Relaxed structures: Cmcm YSi(001) on I4/mmm Sr2ZnN2(110)

6 cells of YSi(001) on 4 of Sr2ZnN2(110), with [010] along [1-10]; the film is strained by +3.2% and −0.4% in the plane and −0.1% along its normal. The learned potential PET-MAD placed the film on the substrate, for up to three pairs of terminations. DFT then relaxed up to 6 Å on each side of the interface, with the rest of the substrate held and the rest of the film rigid, and the same atoms of each slab alone.

The interface (72 N, 36 Si, 72 Sr, 36 Y and 36 Zn atoms), relaxed in r2SCAN+rVV10:
252
Lattice="-10.8645 0 0 0 -12.7838 0 0 0 48" pbc="T T F"
Zn -8.152 -6.394 7.003
Zn -2.72 -6.394 7.003
Zn -5.436 -0.002 7.003
Zn -0.004 -0.002 7.003
N -5.434 -10.967 7.114
N -0.002 -10.967 7.114
Sr -8.148 -10.692 7.064
Sr -2.716 -10.692 7.064
Sr -10.863 -8.482 7.063
Sr -5.431 -8.482 7.063
N -8.16 -8.215 7.114
N -2.728 -8.215 7.114
N -8.151 -4.575 7.114
N -2.718 -4.575 7.114
Sr -5.432 -4.3 7.064
Sr 0 -4.3 7.064
Sr -8.147 -2.09 7.063
Sr -2.715 -2.09 7.063
N -5.444 -1.823 7.114
N -0.011 -1.823 7.114
N -8.15 -10.963 9.707
N -2.718 -10.963 9.707
Sr -5.433 -10.768 9.746
Sr -0.001 -10.768 9.746
Sr -8.15 -8.405 9.746
Sr -2.718 -8.405 9.746
N -5.438 -8.214 9.708
N -0.006 -8.214 9.708
Zn -5.434 -6.392 9.705
Zn -0.001 -6.392 9.705
N -5.434 -4.572 9.707
N -0.002 -4.572 9.707
Sr -8.149 -4.376 9.746
Sr -2.717 -4.376 9.746
Sr -5.434 -2.014 9.746
Sr -0.002 -2.014 9.746
N -8.154 -1.822 9.708
N -2.722 -1.822 9.708
Zn -8.15 0 9.705
Zn -2.717 0 9.705
N -5.432 -10.957 12.44
N 0 -10.957 12.44
Sr -8.148 -10.761 12.44
Sr -2.716 -10.761 12.44
Sr -5.432 -8.414 12.44
Sr 0 -8.414 12.44
N -8.148 -8.218 12.44
N -2.716 -8.218 12.44
Zn -8.148 -6.392 12.44
Zn -2.716 -6.392 12.44
N -8.148 -4.566 12.44
N -2.716 -4.566 12.44
Sr -5.432 -4.37 12.44
Sr 0 -4.37 12.44
Sr -8.148 -2.022 12.44
Sr -2.716 -2.022 12.44
N -5.432 -1.826 12.44
N 0 -1.826 12.44
Zn -5.432 0 12.44
Zn 0 0 12.44
N -8.148 -10.957 15.156
N -2.716 -10.957 15.156
Sr -5.432 -10.761 15.156
Sr 0 -10.761 15.156
Sr -8.148 -8.414 15.156
Sr -2.716 -8.414 15.156
N -5.432 -8.218 15.156
N 0 -8.218 15.156
Zn -5.432 -6.392 15.156
Zn 0 -6.392 15.156
N -5.432 -4.566 15.156
N 0 -4.566 15.156
Sr -8.148 -4.37 15.156
Sr -2.716 -4.37 15.156
Sr -5.432 -2.022 15.156
Sr 0 -2.022 15.156
N -8.148 -1.826 15.156
N -2.716 -1.826 15.156
Zn -8.148 0 15.156
Zn -2.716 0 15.156
N -5.432 -10.957 17.872
N 0 -10.957 17.872
Sr -8.148 -10.761 17.872
Sr -2.716 -10.761 17.872
Sr -5.432 -8.414 17.872
Sr 0 -8.414 17.872
N -8.148 -8.218 17.872
N -2.716 -8.218 17.872
Zn -8.148 -6.392 17.872
Zn -2.716 -6.392 17.872
N -8.148 -4.566 17.872
N -2.716 -4.566 17.872
Sr -5.432 -4.37 17.872
Sr 0 -4.37 17.872
Sr -8.148 -2.022 17.872
Sr -2.716 -2.022 17.872
N -5.432 -1.826 17.872
N 0 -1.826 17.872
Zn -5.432 0 17.872
Zn 0 0 17.872
N -8.148 -10.957 20.588
N -2.716 -10.957 20.588
Sr -5.432 -10.761 20.588
Sr 0 -10.761 20.588
Sr -8.148 -8.414 20.588
Sr -2.716 -8.414 20.588
N -5.432 -8.218 20.588
N 0 -8.218 20.588
Zn -5.432 -6.392 20.588
Zn 0 -6.392 20.588
N -5.432 -4.566 20.588
N 0 -4.566 20.588
Sr -8.148 -4.37 20.588
Sr -2.716 -4.37 20.588
Sr -5.432 -2.022 20.588
Sr 0 -2.022 20.588
N -8.148 -1.826 20.588
N -2.716 -1.826 20.588
Zn -8.148 0 20.588
Zn -2.716 0 20.588
N -5.432 -10.957 23.305
N 0 -10.957 23.305
Sr -8.148 -10.761 23.305
Sr -2.716 -10.761 23.305
Sr -5.432 -8.414 23.305
Sr 0 -8.414 23.305
N -8.148 -8.218 23.305
N -2.716 -8.218 23.305
Zn -8.148 -6.392 23.305
Zn -2.716 -6.392 23.305
N -8.148 -4.566 23.305
N -2.716 -4.566 23.305
Sr -5.432 -4.37 23.305
Sr 0 -4.37 23.305
Sr -8.148 -2.022 23.305
Sr -2.716 -2.022 23.305
N -5.432 -1.826 23.305
N 0 -1.826 23.305
Zn -5.432 0 23.305
Zn 0 0 23.305
Sr -2.667 -8.52 25.816
Sr -8.168 -4.273 25.849
N -5.269 -8.343 25.948
N -0.077 -8.029 25.934
Zn -5.267 -6.518 25.927
Sr -2.644 -4.434 25.892
N -0.029 -4.326 25.906
Sr -5.504 -10.913 25.994
Zn -10.767 -6.184 25.958
N -5.35 -4.693 25.999
Zn -8.194 -12.603 26.139
N -2.754 -11.052 26.147
N -8.156 -10.764 26.142
Sr -8.076 -8.111 26.079
Sr -0.068 -1.835 26.087
Zn -2.796 -0.11 26.138
Sr -10.796 -10.599 26.166
Sr -5.448 -2.153 26.232
N -2.801 -1.942 26.182
N -8.183 -1.654 26.161
N -8.518 -5.87 27.654
Sr -10.268 -4.267 28.438
Sr -4.81 -8.956 28.464
Sr -0.386 -7.814 28.494
Sr -6.065 -5.11 28.477
N 0 -10.33 28.785
N -5.559 -11.553 28.88
Sr -2.615 -11.343 28.869
Sr -8.114 -10.127 28.914
N -5.724 -2.526 28.912
Sr -8.169 -1.37 28.877
N -0.129 -1.261 28.892
Sr -2.739 -2.872 28.987
Zn -10.566 -12.164 29.073
Zn -5.174 -0.674 29.176
N -6.685 -7.866 29.305
Zn -8.344 -6.825 29.288
N -1.332 -5.496 29.303
N -2.481 -8.773 29.757
Zn -2.762 -6.78 29.963
Y -0.413 -9.742 31.047
Y -0.271 -1.216 31.136
Y -5.649 -11.497 31.153
Si -3.454 -9.416 31.222
Y -5.784 -2.962 31.155
Si -8.893 -11.861 31.34
Y -5.983 -7.501 31.33
Si -3.846 -5.175 31.32
Si -8.953 -3.271 31.348
Si -3.482 -0.915 31.302
Si -9.194 -7.606 31.354
Y -0.534 -5.305 31.353
Si -10.499 -11.748 33.159
Y -2.743 -11.612 33.19
Y -8.251 -9.62 33.219
Si -10.644 -7.47 33.233
Y -8.256 -5.361 33.203
Si -10.478 -3.197 33.243
Y -2.801 -3.135 33.2
Y -8.171 -1.08 33.248
Si -5.038 -0.965 33.186
Si -5.186 -9.511 33.329
Y -2.849 -7.383 33.258
Si -5.202 -5.272 33.259
Si -8.913 -11.709 35.174
Y -5.818 -11.697 35.175
Y -0.413 -9.582 35.163
Si -3.492 -9.54 35.193
Si -8.938 -7.446 35.175
Y -5.87 -7.412 35.195
Si -3.494 -5.279 35.177
Y -0.429 -5.302 35.169
Si -8.898 -3.188 35.197
Y -5.828 -3.141 35.161
Si -3.445 -1.017 35.162
Y -0.39 -1.037 35.16
Si -10.544 -11.685 37.084
Y -2.795 -11.69 37.101
Y -8.227 -9.559 37.101
Si -5.112 -9.555 37.084
Si -10.544 -7.424 37.084
Y -2.795 -7.428 37.101
Y -8.227 -5.298 37.101
Si -5.112 -5.294 37.084
Si -10.544 -3.163 37.084
Y -2.795 -3.167 37.101
Y -8.227 -1.036 37.101
Si -5.112 -1.032 37.084
Si -8.958 -11.686 39.013
Y -5.866 -11.689 39.047
Si -3.525 -9.555 39.013
Y -0.434 -9.558 39.047
Si -8.958 -7.425 39.013
Y -5.866 -7.427 39.047
Si -3.525 -5.294 39.013
Y -0.434 -5.297 39.047
Si -8.958 -3.163 39.013
Y -5.866 -3.166 39.047
Si -3.525 -1.032 39.013
Y -0.434 -1.036 39.047
Si -10.378 -11.687 40.948
Y -2.905 -11.688 40.91
Y -8.338 -9.557 40.91
Si -4.945 -9.557 40.948
Si -10.378 -7.426 40.948
Y -2.905 -7.426 40.91
Y -8.338 -5.296 40.91
Si -4.945 -5.295 40.948
Si -10.378 -3.165 40.948
Y -2.905 -3.165 40.91
Y -8.338 -1.034 40.91
Si -4.945 -1.034 40.948

The strained slab of Cmcm YSi(001) alone (36 Si and 36 Y atoms), relaxed in r2SCAN+rVV10:
72
Lattice="-10.8645 0 0 0 -12.7838 0 0 0 23.04" pbc="T T F"
Si -9.111 -11.657 6.666
Y -5.735 -11.657 6.719
Si -3.679 -9.527 6.666
Y -0.303 -9.527 6.719
Si -9.111 -7.396 6.666
Y -5.735 -7.396 6.718
Si -3.678 -5.266 6.667
Y -0.303 -5.265 6.719
Si -9.111 -3.135 6.666
Y -5.735 -3.135 6.719
Si -3.679 -1.004 6.666
Y -0.303 -1.004 6.719
Si -10.513 -11.657 8.62
Y -2.777 -11.658 8.579
Y -8.209 -9.527 8.578
Si -5.081 -9.527 8.62
Si -10.514 -7.396 8.62
Y -2.777 -7.397 8.579
Y -8.209 -5.266 8.578
Si -5.081 -5.266 8.62
Si -10.514 -3.135 8.62
Y -2.777 -3.135 8.579
Y -8.209 -1.005 8.578
Si -5.081 -1.004 8.62
Y -5.841 -11.657 10.543
Y -0.409 -9.527 10.543
Y -5.841 -7.396 10.543
Y -0.409 -5.265 10.543
Y -5.841 -3.135 10.543
Y -0.409 -1.004 10.543
Si -8.91 -11.658 10.569
Si -3.477 -9.528 10.569
Si -8.91 -7.397 10.569
Si -3.477 -5.266 10.569
Si -8.91 -3.136 10.569
Si -3.477 -1.005 10.569
Si -10.544 -11.656 12.463
Y -2.795 -11.66 12.48
Y -8.227 -9.529 12.48
Si -5.112 -9.525 12.463
Si -10.544 -7.395 12.463
Y -2.795 -7.399 12.48
Y -8.227 -5.268 12.48
Si -5.112 -5.264 12.463
Si -10.544 -3.133 12.463
Y -2.795 -3.137 12.48
Y -8.227 -1.007 12.48
Si -5.112 -1.003 12.463
Si -8.958 -11.656 14.392
Y -5.866 -11.659 14.427
Si -3.525 -9.525 14.392
Y -0.434 -9.528 14.427
Si -8.958 -7.395 14.392
Y -5.866 -7.398 14.427
Si -3.525 -5.264 14.392
Y -0.434 -5.267 14.427
Si -8.958 -3.134 14.392
Y -5.866 -3.136 14.427
Si -3.525 -1.003 14.392
Y -0.434 -1.006 14.427
Si -10.378 -11.658 16.327
Y -2.905 -11.658 16.289
Y -8.338 -9.527 16.289
Si -4.945 -9.527 16.327
Si -10.378 -7.396 16.327
Y -2.905 -7.397 16.289
Y -8.338 -5.266 16.289
Si -4.945 -5.266 16.327
Si -10.378 -3.135 16.327
Y -2.905 -3.135 16.289
Y -8.338 -1.005 16.289
Si -4.945 -1.004 16.327
